Relaxed structures from a DFT study of SiBrCH3 adsorbed on Si-terminated HfSi(210) (axes b < c < a)

They can include metastable forms and reference structures, such as a clean host or a free molecule. Learned potentials proposed many of the starting structures, and made any amorphous part.

A slab (BrCH3Hf24Si25), relaxed in rev-vdW-DF2 with the first 20 atoms held:
54
Lattice="11.48 0 0 -4.7718 9.3161 0 0 0 22.5" pbc="T T F"
Si 0.788 1.233 6
Si 4.815 4.577 6
Si -1.598 5.891 6
Si 2.429 9.235 6
Hf 9.566 1.217 6.156
Hf 3.223 2.393 6.156
Hf 7.18 5.875 6.156
Hf 0.837 7.051 6.156
Hf 6.514 2.595 6.669
Hf 0.172 3.771 6.669
Hf 4.129 7.253 6.669
Hf -2.214 8.428 6.669
Si 4.923 0.411 6.825
Si 8.95 3.754 6.825
Si 2.537 5.069 6.825
Si 6.564 8.412 6.825
Si 2.329 3.303 8.543
Si 7.395 4.618 8.543
Si -0.057 7.961 8.543
Si 5.009 9.276 8.543
Hf 4.69 4.609 8.748
Hf 0.738 1.105 8.765
Hf -1.637 5.761 8.754
Hf 2.296 9.268 8.762
Hf 4.025 1.354 9.226
Hf 9.181 2.487 9.246
Hf 6.798 7.146 9.241
Hf 1.637 5.995 9.263
Si 4.068 7.178 9.347
Si 6.456 2.521 9.36
Si 0.078 3.756 9.395
Si -2.303 8.418 9.35
Hf 2.266 3.276 11.17
Hf 7.389 4.521 11.182
Hf -0.15 8.01 11.209
Hf 4.999 9.176 11.185
Si 4.97 3.31 11.334
Si -2.534 6.722 11.279
Si 2.593 7.955 11.327
Si -0.145 2.071 11.36
Hf 1.601 0.09 11.633
Hf 6.745 1.221 11.629
Hf 4.43 5.898 11.602
Hf -0.78 4.751 11.8
Si 9.034 2.513 12.045
Si 1.768 5.741 12.047
Si 3.996 1.207 12.052
Si 6.698 7.203 12.069
Si 0.431 7.091 13.572
Br -0.966 5.172 14.473
H 2.298 7.974 14.916
C 1.449 7.314 15.155
H 1.827 6.362 15.548
H 0.829 7.8 15.923

A slab (BrCH3Hf24Si25), relaxed in rev-vdW-DF2 with the first 20 atoms held:
54
Lattice="11.48 0 0 -4.7718 9.3161 0 0 0 22.5" pbc="T T F"
Si 0.788 1.233 6
Si 4.815 4.577 6
Si -1.598 5.891 6
Si 2.429 9.235 6
Hf 9.566 1.217 6.156
Hf 3.223 2.393 6.156
Hf 7.18 5.875 6.156
Hf 0.837 7.051 6.156
Hf 6.514 2.595 6.669
Hf 0.172 3.771 6.669
Hf 4.129 7.253 6.669
Hf -2.214 8.428 6.669
Si 4.923 0.411 6.825
Si 8.95 3.754 6.825
Si 2.537 5.069 6.825
Si 6.564 8.412 6.825
Si 2.329 3.303 8.543
Si 7.395 4.618 8.543
Si -0.057 7.961 8.543
Si 5.009 9.276 8.543
Hf 2.302 9.272 8.745
Hf 0.74 1.101 8.76
Hf 4.688 4.613 8.754
Hf -1.647 5.768 8.768
Hf 4.025 1.336 9.237
Hf 9.181 2.492 9.239
Hf 1.639 5.993 9.242
Si 6.454 2.522 9.345
Si 0.08 3.758 9.348
Hf 6.799 7.153 9.259
Si 4.064 7.177 9.353
Si -2.306 8.427 9.398
Hf 2.251 3.343 11.182
Hf 7.408 4.49 11.173
Hf -0.129 8 11.187
Hf 4.976 9.178 11.224
Si -0.144 2.087 11.287
Si 4.967 3.322 11.343
Si -2.483 6.726 11.346
Si 2.553 7.97 11.329
Hf 6.755 1.245 11.619
Hf -0.783 4.729 11.635
Hf 4.338 5.892 11.62
Hf 1.579 0.083 11.811
Si 4.026 1.201 12.035
Si 6.705 7.035 11.999
Si 9.056 2.55 12.051
Si 1.607 5.855 12.071
Si 5.801 8.565 13.59
Br 1.264 0.364 14.477
H 4.642 6.975 15.087
C 5.514 7.637 15.218
H 6.383 7.037 15.516
H 5.286 8.357 16.018

A slab (BrCH3Hf24Si25), relaxed in rev-vdW-DF2 with the first 20 atoms held:
54
Lattice="11.48 0 0 -4.7718 9.3161 0 0 0 22.5" pbc="T T F"
Si 0.788 1.233 6
Si 4.815 4.577 6
Si -1.598 5.891 6
Si 2.429 9.235 6
Hf 9.566 1.217 6.156
Hf 3.223 2.393 6.156
Hf 7.18 5.875 6.156
Hf 0.837 7.051 6.156
Hf 6.514 2.595 6.669
Hf 0.172 3.771 6.669
Hf 4.129 7.253 6.669
Hf -2.214 8.428 6.669
Si 4.923 0.411 6.825
Si 8.95 3.754 6.825
Si 2.537 5.069 6.825
Si 6.564 8.412 6.825
Si 2.329 3.303 8.543
Si 7.395 4.618 8.543
Si -0.057 7.961 8.543
Si 5.009 9.276 8.543
Hf 0.734 1.11 8.749
Hf 4.693 4.603 8.76
Hf -1.645 5.765 8.759
Hf 2.295 9.266 8.773
Hf 4.027 1.348 9.217
Hf 9.176 2.482 9.239
Hf 6.791 7.146 9.245
Hf 1.654 6.005 9.277
Si 4.077 7.183 9.347
Si -2.323 8.424 9.336
Si 6.467 2.509 9.43
Si 0.079 3.766 9.358
Hf 2.262 3.278 11.159
Hf 7.385 4.54 11.192
Hf -0.183 8.016 11.189
Hf 4.989 9.187 11.195
Si -0.149 2.082 11.324
Si 4.974 3.305 11.341
Si -2.55 6.733 11.302
Si 2.589 7.924 11.308
Hf 1.585 0.093 11.617
Hf 4.421 5.894 11.605
Hf -0.763 4.766 11.656
Hf 6.74 1.206 11.918
Si 3.945 1.226 12.015
Si 9.083 2.585 12.033
Si 1.754 5.707 12.088
Si 6.682 7.213 12.073
Si 0.681 7.358 13.464
Br 6.811 1.23 14.478
C 1.205 7.158 15.264
H 2.287 7.325 15.368
H 0.971 6.136 15.598
H 0.675 7.885 15.894
